Relaxed structures: Pd5AuAs

One point defect at a time was put into Pd5AuAs: As vacancy; Pd vacancy (11-fold site); Au vacancy. The perfect cell has 28 atoms. Its lattice was held, and the atoms relaxed.

A neutral As vacancy in Pd5AuAs (P4/mmm), 28-atom cell, relaxed in r2SCAN:
{"group": "I4/mmm", "cell": {"a": 7.998, "c": 13.976}, "sites": [["As", "2b", 0, 0, 0.5], ["As", "4c", 0, 0.5, 0], ["Au", "8f", 0.25, 0.25, 0.25], ["Pd", "4d", 0, 0.5, 0.25], ["Pd", "4e", 0, 0, 0.2468], ["Pd", "16n", 0, 0.2451, 0.101], ["Pd", "16n", 0, 0.2505, 0.3947]]}

A neutral As vacancy in Pd5AuAs (P4/mmm), 28-atom cell, relaxed in PBEsol:
{"group": "I4/mmm", "cell": {"a": 7.933, "c": 13.856}, "sites": [["As", "2b", 0, 0, 0.5], ["As", "4c", 0, 0.5, 0], ["Au", "8f", 0.25, 0.25, 0.25], ["Pd", "4d", 0, 0.5, 0.25], ["Pd", "4e", 0, 0, 0.2471], ["Pd", "16n", 0, 0.2443, 0.1014], ["Pd", "16n", 0, 0.2506, 0.3941]]}

A neutral Pd vacancy (11-fold site) in Pd5AuAs (P4/mmm), 28-atom cell, relaxed in r2SCAN:
27
Lattice="0 7.9982 0 -7.9982 0 0 3.9991 3.9991 6.9881" pbc="T T T"
Pd -3.999 0.011 0.005
Pd 0 0.027 0.017
Au -6.025 2 0.018
Au -1.973 2 0.018
Pd -3.999 3.988 0.005
Pd 0 3.972 0.017
Au -6.005 5.999 0.007
Au -1.994 5.999 0.007
Pd -3.999 2 2.012
Pd -6.039 3.963 2.023
Pd -1.959 3.963 2.023
Pd -3.999 5.999 2.019
Pd 0 5.999 2.022
Pd -6.039 8.034 2.023
Pd -1.959 8.034 2.023
As -3.999 3.992 3.483
As 0 3.976 3.481
As -3.999 8.005 3.483
As 0 8.021 3.481
Pd 0 5.999 4.938
Pd -1.999 4.002 4.965
Pd 1.999 4.002 4.965
Pd -3.999 5.999 4.963
Pd -1.999 7.995 4.965
Pd 1.999 7.995 4.965
Pd -3.999 9.998 4.977
Pd 0 9.998 4.96

A neutral Pd vacancy (11-fold site) in Pd5AuAs (P4/mmm), 28-atom cell, relaxed in PBEsol:
27
Lattice="0 7.9334 0 -7.9334 0 0 3.9667 3.9667 6.9278" pbc="T T T"
Pd -3.967 0.014 0.005
Pd 0 0.027 0.017
Au -5.976 1.983 0.018
Au -1.957 1.983 0.018
Pd 0 3.94 0.017
Pd -3.967 3.953 0.005
Au -5.958 5.95 0.007
Au -1.975 5.95 0.007
Pd -3.967 1.983 1.99
Pd -5.984 3.937 1.998
Pd -1.949 3.937 1.998
Pd -3.967 5.95 1.995
Pd 0 5.95 2.003
Pd -5.984 7.963 1.998
Pd -1.949 7.963 1.998
As 0 3.928 3.444
As 0 7.973 3.444
As -3.967 3.961 3.455
As -3.967 7.939 3.455
Pd -1.981 3.97 4.928
Pd 1.981 3.97 4.928
Pd -3.967 5.95 4.927
Pd 0 5.95 4.893
Pd -1.981 7.93 4.928
Pd 1.981 7.93 4.928
Pd -3.967 9.917 4.939
Pd 0 9.917 4.941

A neutral Au vacancy in Pd5AuAs (P4/mmm), 28-atom cell, relaxed in r2SCAN:
{"group": "I4/mmm", "cell": {"a": 7.998, "c": 13.976}, "sites": [["As", "8f", 0.25, 0.25, 0.25], ["Au", "2a", 0, 0, 0], ["Au", "4c", 0, 0.5, 0], ["Pd", "8h", 0.245, 0.245, 0.5], ["Pd", "16n", 0, 0.248, 0.356], ["Pd", "16n", 0, 0.2507, 0.1436]]}

A neutral Au vacancy in Pd5AuAs (P4/mmm), 28-atom cell, relaxed in PBEsol:
{"group": "I4/mmm", "cell": {"a": 7.933, "c": 13.856}, "sites": [["As", "8f", 0.25, 0.25, 0.25], ["Au", "2a", 0, 0, 0], ["Au", "4c", 0, 0.5, 0], ["Pd", "8h", 0.2453, 0.2453, 0.5], ["Pd", "16n", 0, 0.2481, 0.3566], ["Pd", "16n", 0, 0.2507, 0.1431]]}
